Relaxed structures from a DFT study of these cases:
- the etch reaction NiCl2(s) + 2 CO(g) → NiCl2(CO)2(g) of bulk NiCl2 (R-3m)
- the added Ni atom (originally bonded to 4 Cl) carrying 2 CO on NiCl2(10-14) with one added NiCl2 unit
- the reaction Ni* + 2 Cl* + 2 CO(g) → NiCl2(CO)2(g) at the added Ni atom (originally bonded to 4 Cl) on NiCl2(10-14) with one added NiCl2 unit
- the reaction Ni* + 2 Cl* → NiCl2(g) at the added Ni atom (originally bonded to 4 Cl) on NiCl2(10-14) with one added NiCl2 unit
- the reaction Ni(CO)2* + 2 Cl* → NiCl2(CO)2(g) at the added Ni atom (originally bonded to 4 Cl) on NiCl2(10-14) with one added NiCl2 unit
- the reaction Ni(CO)* + CO(g) → Ni(CO)2* at the added Ni atom (originally bonded to 4 Cl) on NiCl2(10-14) with one added NiCl2 unit
- the added Ni atom (originally bonded to 4 Cl) carrying 1 CO on NiCl2(10-14) with one added NiCl2 unit

They can include metastable forms and reference structures, such as a clean host or a free molecule. Learned potentials proposed many of the starting structures, and made any amorphous part.

A slab (2 C, 50 Cl, 25 Ni and 2 O atoms, net moment 50 μB), relaxed in r2SCAN+rVV10 with the first 18 atoms held:
79
Lattice="12.4831 0 0 -4.6805 11.5724 0 0 0 30" pbc="T T F"
Cl 9.55 1.821 6
Cl 6.689 3.749 6
Cl 3.828 5.678 6
Cl 0.968 7.607 6
Cl -1.893 9.536 6
Cl 7.73 11.464 6
Cl 4.924 1.132 6.312
Cl 2.064 3.06 6.312
Cl -0.797 4.989 6.312
Cl 8.825 6.918 6.312
Cl 5.965 8.847 6.312
Cl 3.104 10.775 6.312
Ni 7.295 1.563 6.384
Ni 4.435 3.492 6.384
Ni 1.574 5.42 6.384
Ni -1.287 7.349 6.384
Ni 8.336 9.278 6.384
Ni 5.475 11.207 6.384
Ni 4.862 1.034 8.726
Cl 7.217 1.447 8.702
Cl -0.346 2.577 8.74
Ni 2.005 2.967 8.715
Cl 4.364 3.373 8.701
Cl 9.28 4.508 8.742
Ni -0.852 4.908 8.715
Cl 1.505 5.316 8.701
Cl 6.422 6.434 8.739
Ni 8.772 6.838 8.715
Cl -1.354 7.25 8.703
Ni 5.901 8.759 8.716
Cl 8.266 9.176 8.701
Ni 3.037 10.682 8.726
Cl 5.393 11.098 8.701
Cl 2.521 0.63 8.764
Cl 3.542 8.361 8.762
Cl 0.686 10.274 8.779
Cl 0.096 0.177 11.14
Cl 4.827 0.967 11.129
Cl 9.729 2.101 11.144
Ni -0.392 2.514 11.126
Cl 1.957 2.907 11.094
Cl 6.881 4.023 11.141
Ni 9.236 4.443 11.127
Cl -0.902 4.839 11.102
Cl 4.032 5.943 11.128
Ni 6.379 6.367 11.124
Cl 8.725 6.767 11.103
Cl 5.862 8.692 11.096
Cl 2.99 10.622 11.129
Ni 2.465 0.573 11.158
Ni 3.507 8.285 11.156
Ni 0.648 10.214 11.161
Cl 1.151 7.912 11.288
Cl -1.679 9.823 11.296
Ni 3.957 5.81 13.437
Ni 0.009 0.071 13.451
Cl 2.36 0.569 13.534
Ni 9.66 2 13.457
Cl -0.473 2.431 13.541
Ni 6.809 3.923 13.452
Cl 9.172 4.35 13.544
Cl 6.327 6.261 13.539
Cl 3.533 8.172 13.534
Cl 1.717 5.486 13.722
Ni 1.142 7.745 13.706
Ni -1.806 9.771 13.712
Cl 7.4 1.729 13.824
Cl -1.178 7.527 13.842
Cl 8.369 9.456 13.777
Cl 0.647 10.192 13.752
Cl 4.57 3.629 13.858
Cl 5.552 11.389 13.872
Cl 1.475 7.787 16.099
Cl -1.788 10.151 16.116
Ni 0.354 9.694 16.352
C 1.775 10.937 16.483
O 7.353 0.03 16.601
C 0.061 9.294 18.233
O -0.206 8.929 19.263

A slab (2 C, 50 Cl, 25 Ni and 2 O atoms, net moment 50 μB), relaxed in r2SCAN+rVV10 with the first 18 atoms held:
79
Lattice="12.4831 0 0 -4.6805 11.5724 0 0 0 30" pbc="T T F"
Cl 9.55 1.821 6
Cl 6.689 3.749 6
Cl 3.828 5.678 6
Cl 0.968 7.607 6
Cl -1.893 9.536 6
Cl 7.73 11.464 6
Cl 4.924 1.132 6.312
Cl 2.064 3.06 6.312
Cl -0.797 4.989 6.312
Cl 8.825 6.918 6.312
Cl 5.965 8.847 6.312
Cl 3.104 10.775 6.312
Ni 7.295 1.563 6.384
Ni 4.435 3.492 6.384
Ni 1.574 5.42 6.384
Ni -1.287 7.349 6.384
Ni 8.336 9.278 6.384
Ni 5.475 11.207 6.384
Cl 2.516 0.648 8.749
Ni 4.868 1.047 8.714
Cl 7.227 1.46 8.702
Ni 2.001 2.975 8.72
Cl 4.366 3.387 8.7
Ni -0.857 4.9 8.729
Cl 1.501 5.315 8.702
Ni 8.766 6.824 8.718
Cl -1.361 7.239 8.701
Ni 5.906 8.761 8.717
Cl 8.263 9.168 8.699
Cl 0.697 10.289 8.741
Ni 3.048 10.691 8.717
Cl 5.405 11.104 8.702
Cl -0.353 2.576 8.777
Cl 9.277 4.492 8.776
Cl 6.414 6.425 8.757
Cl 3.557 8.359 8.754
Ni 2.475 0.583 11.138
Cl 4.825 0.979 11.101
Cl 1.975 2.914 11.104
Cl -0.896 4.849 11.124
Ni 6.373 6.375 11.143
Cl 8.717 6.771 11.103
Ni 3.513 8.3 11.143
Cl 5.863 8.699 11.105
Cl -1.714 9.811 11.147
Ni 0.646 10.217 11.123
Cl 2.998 10.626 11.104
Cl 0.125 0.176 11.174
Ni -0.385 2.517 11.178
Cl 6.868 4.021 11.202
Ni 9.239 4.437 11.172
Cl 4.019 5.954 11.185
Cl 1.158 7.876 11.167
Cl 9.746 2.114 11.308
Ni 0.074 0.079 13.491
Ni 6.821 3.993 13.515
Ni 3.951 5.896 13.504
Ni 1.095 7.803 13.491
Cl 3.463 8.239 13.55
Ni -1.77 9.706 13.466
Cl 0.583 10.148 13.507
Cl 2.444 0.496 13.551
Cl -0.344 2.456 13.568
Cl 9.145 4.443 13.559
Cl 6.319 6.33 13.563
Ni 9.775 2.09 13.744
Cl 7.391 1.723 13.941
Cl 4.586 3.708 13.943
Cl 1.71 5.62 13.906
Cl -1.156 7.526 13.876
Cl 8.468 9.456 13.877
Cl 5.637 11.385 13.862
Cl 9.823 2.399 16.089
Cl 2.537 10.654 16.224
Ni 7.961 1.133 16.393
C 6.566 2.289 16.887
O 5.698 2.944 17.178
C 8.643 0.55 18.138
O 9.093 0.058 19.046

A slab (2 C, 50 Cl, 25 Ni and 2 O atoms, net moment 50 μB), relaxed in r2SCAN+rVV10 with the first 18 atoms held:
79
Lattice="12.4831 0 0 -4.6805 11.5724 0 0 0 30" pbc="T T F"
Cl 9.55 1.821 6
Cl 6.689 3.749 6
Cl 3.828 5.678 6
Cl 0.968 7.607 6
Cl -1.893 9.536 6
Cl 7.73 11.464 6
Cl 4.924 1.132 6.312
Cl 2.064 3.06 6.312
Cl -0.797 4.989 6.312
Cl 8.825 6.918 6.312
Cl 5.965 8.847 6.312
Cl 3.104 10.775 6.312
Ni 7.295 1.563 6.384
Ni 4.435 3.492 6.384
Ni 1.574 5.42 6.384
Ni -1.287 7.349 6.384
Ni 8.336 9.278 6.384
Ni 5.475 11.207 6.384
Ni 4.863 1.036 8.722
Cl 7.221 1.453 8.701
Ni 2.004 2.972 8.719
Cl 4.361 3.38 8.701
Cl 9.281 4.504 8.75
Ni -0.853 4.904 8.72
Cl 1.502 5.314 8.703
Cl 6.42 6.433 8.743
Ni 8.771 6.834 8.717
Cl -1.355 7.244 8.703
Ni 5.902 8.759 8.714
Cl 8.263 9.172 8.7
Ni 3.04 10.686 8.724
Cl 5.4 11.098 8.701
Cl 2.511 0.642 8.755
Cl -0.345 2.573 8.753
Cl 3.546 8.359 8.756
Cl 0.695 10.281 8.773
Ni 2.468 0.577 11.146
Cl 4.815 0.98 11.109
Ni -0.391 2.507 11.142
Cl 1.955 2.904 11.111
Cl 6.877 4.027 11.139
Ni 9.236 4.436 11.136
Cl -0.902 4.833 11.112
Cl 4.023 5.953 11.139
Ni 6.375 6.366 11.129
Cl 8.722 6.763 11.109
Ni 3.501 8.294 11.14
Cl 5.863 8.691 11.101
Cl 3.006 10.624 11.116
Cl 0.105 0.164 11.169
Cl 9.737 2.092 11.156
Cl -1.713 9.816 11.175
Ni 0.653 10.216 11.176
Cl 1.159 7.895 11.271
Ni 6.799 3.901 13.449
Ni 3.94 5.81 13.442
Ni 0.037 0.06 13.484
Ni 9.651 1.981 13.47
Cl 6.311 6.258 13.55
Cl 3.517 8.204 13.542
Ni -1.778 9.709 13.49
Cl 2.396 0.499 13.561
Cl -0.465 2.412 13.559
Cl 9.166 4.336 13.551
Cl 0.58 10.194 13.572
Ni 1.118 7.82 13.718
Cl 7.393 1.713 13.783
Cl 4.55 3.629 13.839
Cl 1.708 5.548 13.788
Cl -1.201 7.529 13.847
Cl 8.438 9.452 13.888
Cl 5.577 11.364 13.888
Cl 1.29 7.973 16.135
O 5.676 8.614 16.135
C 4.592 8.873 16.293
Ni 2.848 9.419 16.77
Cl 2.878 11.538 16.778
C 2.815 8.913 18.59
O 2.712 8.666 19.683

A slab (2 C, 50 Cl, 25 Ni and 2 O atoms, net moment 48 μB), relaxed in r2SCAN+rVV10 with the first 18 atoms held:
79
Lattice="12.4831 0 0 -4.6805 11.5724 0 0 0 30" pbc="T T F"
Cl 9.55 1.821 6
Cl 6.689 3.749 6
Cl 3.828 5.678 6
Cl 0.968 7.607 6
Cl -1.893 9.536 6
Cl 7.73 11.464 6
Cl 4.924 1.132 6.312
Cl 2.064 3.06 6.312
Cl -0.797 4.989 6.312
Cl 8.825 6.918 6.312
Cl 5.965 8.847 6.312
Cl 3.104 10.775 6.312
Ni 7.295 1.563 6.384
Ni 4.435 3.492 6.384
Ni 1.574 5.42 6.384
Ni -1.287 7.349 6.384
Ni 8.336 9.278 6.384
Ni 5.475 11.207 6.384
Ni 4.862 1.042 8.718
Cl 7.222 1.453 8.7
Ni 1.999 2.968 8.726
Cl 4.359 3.382 8.7
Ni -0.859 4.895 8.726
Cl 1.499 5.308 8.701
Cl 6.412 6.432 8.746
Ni 8.766 6.827 8.718
Cl -1.36 7.238 8.7
Cl 3.554 8.357 8.748
Ni 5.906 8.76 8.713
Cl 8.262 9.169 8.7
Cl 0.698 10.285 8.746
Ni 3.046 10.688 8.713
Cl 5.403 11.099 8.702
Cl 2.514 0.643 8.757
Cl -0.348 2.569 8.766
Cl 9.276 4.5 8.757
Cl 4.823 0.972 11.107
Cl 1.965 2.903 11.117
Cl 6.858 4.04 11.143
Cl -0.906 4.839 11.117
Ni 6.368 6.367 11.135
Cl 8.715 6.764 11.107
Ni 3.513 8.295 11.135
Cl 5.856 8.688 11.103
Cl -1.687 9.802 11.143
Ni 0.655 10.219 11.135
Cl 2.998 10.615 11.103
Cl 0.14 0.165 11.207
Ni 2.474 0.574 11.155
Cl 9.723 2.12 11.207
Ni -0.397 2.497 11.165
Ni 9.227 4.437 11.155
Cl 4.004 5.959 11.166
Cl 1.163 7.874 11.166
Ni 6.772 3.905 13.449
Ni -1.779 9.671 13.449
Cl -0.447 2.422 13.533
Ni 3.935 5.838 13.478
Ni 1.077 7.766 13.478
Cl 5.521 11.274 13.53
Ni 0.081 0.06 13.606
Cl 2.451 0.452 13.575
Ni 9.648 2.026 13.606
Cl 9.122 4.37 13.575
Cl 6.292 6.276 13.559
Cl 3.457 8.213 13.58
Cl 0.599 10.115 13.559
Cl 7.33 1.696 13.706
Cl 8.447 9.36 13.706
Cl 4.523 3.653 13.859
Cl 1.687 5.588 13.88
Cl -1.17 7.492 13.858
Cl -0.05 0.151 16.045
Cl 9.781 1.937 16.045
Ni 5.583 11.365 16.061
C 6.027 9.674 16.324
C 3.849 11.141 16.323
O 6.312 8.593 16.483
O 2.741 10.998 16.481

A slab (2 C, 50 Cl, 25 Ni and 2 O atoms, net moment 48 μB), relaxed in r2SCAN+rVV10 with the first 18 atoms held:
79
Lattice="12.4831 0 0 -4.6805 11.5724 0 0 0 30" pbc="T T F"
Cl 9.55 1.821 6
Cl 6.689 3.749 6
Cl 3.828 5.678 6
Cl 0.968 7.607 6
Cl -1.893 9.536 6
Cl 7.73 11.464 6
Cl 4.924 1.132 6.312
Cl 2.064 3.06 6.312
Cl -0.797 4.989 6.312
Cl 8.825 6.918 6.312
Cl 5.965 8.847 6.312
Cl 3.104 10.775 6.312
Ni 7.295 1.563 6.384
Ni 4.435 3.492 6.384
Ni 1.574 5.42 6.384
Ni -1.287 7.349 6.384
Ni 8.336 9.278 6.384
Ni 5.475 11.207 6.384
Cl 2.517 0.641 8.74
Ni 4.866 1.042 8.714
Cl 7.224 1.454 8.701
Ni 1.998 2.969 8.717
Cl 4.36 3.383 8.699
Ni -0.861 4.898 8.729
Cl 1.498 5.31 8.701
Ni 8.764 6.823 8.723
Cl -1.361 7.238 8.701
Ni 5.903 8.756 8.718
Cl 8.262 9.166 8.699
Cl 0.693 10.284 8.747
Ni 3.044 10.685 8.716
Cl 5.401 11.098 8.701
Cl -0.354 2.574 8.759
Cl 9.278 4.497 8.769
Cl 6.413 6.43 8.753
Cl 3.553 8.356 8.751
Cl 0.125 0.155 11.123
Ni 2.478 0.575 11.125
Cl 4.82 0.973 11.102
Cl 1.96 2.899 11.104
Cl -0.9 4.832 11.127
Ni 6.368 6.366 11.147
Cl 8.718 6.765 11.115
Ni 3.507 8.293 11.142
Cl 5.856 8.691 11.108
Ni 0.65 10.218 11.135
Cl 2.995 10.617 11.104
Cl 9.738 2.107 11.237
Ni -0.399 2.501 11.154
Cl 6.866 4.035 11.156
Ni 9.23 4.43 11.172
Cl 4.005 5.956 11.172
Cl 1.149 7.878 11.165
Cl -1.707 9.802 11.163
Ni 0.068 0.038 13.42
Cl 2.425 0.481 13.543
Ni 6.781 3.913 13.466
Ni 3.938 5.854 13.492
Ni 1.08 7.774 13.481
Ni -1.771 9.7 13.481
Cl 0.594 10.134 13.549
Cl -0.409 2.368 13.554
Cl 9.138 4.367 13.58
Cl 6.298 6.282 13.56
Cl 3.443 8.218 13.558
Cl 7.34 1.698 13.722
Ni 9.662 2.015 13.656
Cl 5.579 11.274 13.661
Cl 4.53 3.664 13.868
Cl 1.685 5.593 13.877
Cl -1.173 7.518 13.874
Cl 8.456 9.446 13.894
Cl 9.784 2.013 16.06
C 3.446 11.189 16.296
Ni 5.239 11.404 16.274
O 2.338 10.999 16.381
Cl 5.377 9.303 16.725
C 6.952 11.519 16.789
O 0.225 0.003 17.13

A slab (2 C, 50 Cl, 25 Ni and 2 O atoms, net moment 48 μB), relaxed in r2SCAN+rVV10 with the first 18 atoms held:
79
Lattice="12.4831 0 0 -4.6805 11.5724 0 0 0 30" pbc="T T F"
Cl 9.55 1.821 6
Cl 6.689 3.749 6
Cl 3.828 5.678 6
Cl 0.968 7.607 6
Cl -1.893 9.536 6
Cl 7.73 11.464 6
Cl 4.924 1.132 6.312
Cl 2.064 3.06 6.312
Cl -0.797 4.989 6.312
Cl 8.825 6.918 6.312
Cl 5.965 8.847 6.312
Cl 3.104 10.775 6.312
Ni 7.295 1.563 6.384
Ni 4.435 3.492 6.384
Ni 1.574 5.42 6.384
Ni -1.287 7.349 6.384
Ni 8.336 9.278 6.384
Ni 5.475 11.207 6.384
Cl 2.516 0.642 8.745
Ni 4.866 1.045 8.711
Cl 7.225 1.457 8.704
Ni 2.002 2.972 8.715
Cl 4.361 3.383 8.702
Ni -0.861 4.898 8.725
Cl 1.5 5.312 8.703
Ni 8.765 6.825 8.724
Cl -1.359 7.24 8.703
Cl 3.553 8.361 8.747
Ni 5.907 8.757 8.717
Cl 8.263 9.17 8.702
Cl 0.694 10.285 8.749
Ni 3.045 10.689 8.712
Cl 5.403 11.098 8.703
Cl -0.345 2.573 8.756
Cl 9.276 4.498 8.765
Cl 6.415 6.431 8.757
Cl 0.134 0.157 11.139
Ni 2.475 0.575 11.133
Cl 4.816 0.97 11.102
Cl 1.962 2.899 11.105
Cl -0.896 4.83 11.116
Cl 3.996 5.968 11.14
Cl 8.717 6.767 11.115
Ni 3.507 8.296 11.134
Cl 5.854 8.692 11.107
Ni 0.651 10.222 11.134
Cl 2.994 10.614 11.101
Cl 9.762 2.094 11.204
Ni -0.388 2.501 11.153
Cl 6.863 4.048 11.203
Ni 9.224 4.424 11.165
Ni 6.367 6.364 11.153
Cl 1.144 7.885 11.165
Cl -1.699 9.802 11.165
Ni 0.041 0.023 13.447
Ni 3.911 5.833 13.448
Cl 7.342 1.626 13.522
Cl 9.175 4.349 13.532
Ni 1.074 7.766 13.477
Ni -1.785 9.693 13.477
Cl 2.418 0.468 13.558
Ni 9.704 1.986 13.604
Cl -0.41 2.378 13.573
Ni 6.786 3.951 13.602
Cl 6.26 6.296 13.573
Cl 3.431 8.204 13.556
Cl 0.597 10.141 13.577
Cl 4.465 3.623 13.702
Cl 5.587 11.283 13.699
Cl 1.661 5.579 13.851
Cl -1.173 7.515 13.878
Cl 8.451 9.416 13.855
Cl 9.567 2.07 16.043
Cl 6.916 3.855 16.043
Ni 7.398 1.709 16.052
C 7.842 0.016 16.306
C 5.663 1.482 16.307
O 4.554 1.335 16.456
O 3.445 10.507 16.458

A slab (2 C, 50 Cl, 25 Ni and 2 O atoms, net moment 48 μB), relaxed in r2SCAN+rVV10 with the first 18 atoms held:
79
Lattice="12.4831 0 0 -4.6805 11.5724 0 0 0 30" pbc="T T F"
Cl 9.55 1.821 6
Cl 6.689 3.749 6
Cl 3.828 5.678 6
Cl 0.968 7.607 6
Cl -1.893 9.536 6
Cl 7.73 11.464 6
Cl 4.924 1.132 6.312
Cl 2.064 3.06 6.312
Cl -0.797 4.989 6.312
Cl 8.825 6.918 6.312
Cl 5.965 8.847 6.312
Cl 3.104 10.775 6.312
Ni 7.295 1.563 6.384
Ni 4.435 3.492 6.384
Ni 1.574 5.42 6.384
Ni -1.287 7.349 6.384
Ni 8.336 9.278 6.384
Ni 5.475 11.207 6.384
Ni 4.862 1.044 8.711
Cl 7.228 1.46 8.701
Ni 1.996 2.968 8.724
Cl 4.356 3.382 8.7
Ni -0.859 4.893 8.724
Cl 1.498 5.309 8.703
Cl 6.411 6.439 8.74
Ni 8.766 6.829 8.711
Cl -1.356 7.237 8.7
Cl 3.558 8.366 8.744
Ni 5.91 8.769 8.713
Cl 8.266 9.177 8.701
Cl 0.701 10.289 8.74
Ni 3.051 10.696 8.713
Cl 5.41 11.108 8.704
Cl 2.502 0.643 8.758
Cl -0.353 2.562 8.787
Cl 9.279 4.49 8.758
Ni 2.472 0.573 11.148
Cl 4.826 0.976 11.093
Cl 1.964 2.907 11.118
Cl 6.858 4.042 11.129
Ni 9.226 4.436 11.146
Cl -0.902 4.839 11.116
Ni 6.366 6.375 11.124
Cl 8.715 6.772 11.09
Ni 3.514 8.299 11.131
Cl 5.858 8.701 11.102
Cl -1.685 9.802 11.13
Ni 0.661 10.222 11.125
Cl 3.006 10.622 11.102
Ni -0.392 2.505 11.189
Cl 4.005 5.961 11.151
Cl 1.163 7.876 11.152
Cl 0.12 0.181 11.277
Cl 9.745 2.107 11.277
Ni 6.764 3.932 13.436
Ni -1.753 9.671 13.437
Cl 2.501 0.468 13.538
Cl 9.122 4.427 13.535
Ni 3.934 5.855 13.467
Cl 6.29 6.289 13.541
Ni 1.091 7.77 13.467
Cl 0.612 10.118 13.541
Cl -0.411 2.477 13.604
Cl 3.455 8.212 13.552
Ni 0.141 0.067 13.683
Cl 7.329 1.738 13.736
Ni 9.632 2.089 13.681
Cl 8.483 9.373 13.732
Cl 5.598 11.392 13.839
Cl 4.516 3.669 13.852
Cl 1.687 5.587 13.875
Cl -1.155 7.49 13.855
Cl 0.523 0.041 16.194
Cl 9.477 2.436 16.193
Ni 11.247 1.247 16.421
C -0.226 2.734 16.581
C 5.558 11.336 16.714
O 0.399 3.653 16.764
O 4.943 10.434 16.995

A molecule (2 C, 2 Cl, 1 Ni and 2 O atoms), relaxed in r2SCAN+rVV10:
7
pbc="F F F"
Ni -0.001 -0.001 0
Cl 0.214 2.015 -0.67
Cl -0.213 -2.016 0.672
C -0.364 0.589 1.654
O -0.592 0.96 2.694
C 0.363 -0.589 -1.654
O 0.592 -0.959 -2.694

A molecule (2 C, 2 Cl, 1 Ni and 2 O atoms, net moment 2 μB), relaxed in r2SCAN+rVV10:
7
pbc="F F F"
Ni -0.338 0.457 -0.141
Cl -2.035 -0.053 -1.356
Cl 0.316 2.351 0.633
C -0.47 -0.66 1.351
O -0.613 -1.295 2.271
C 1.133 -0.222 -1.072
O 2.007 -0.579 -1.687
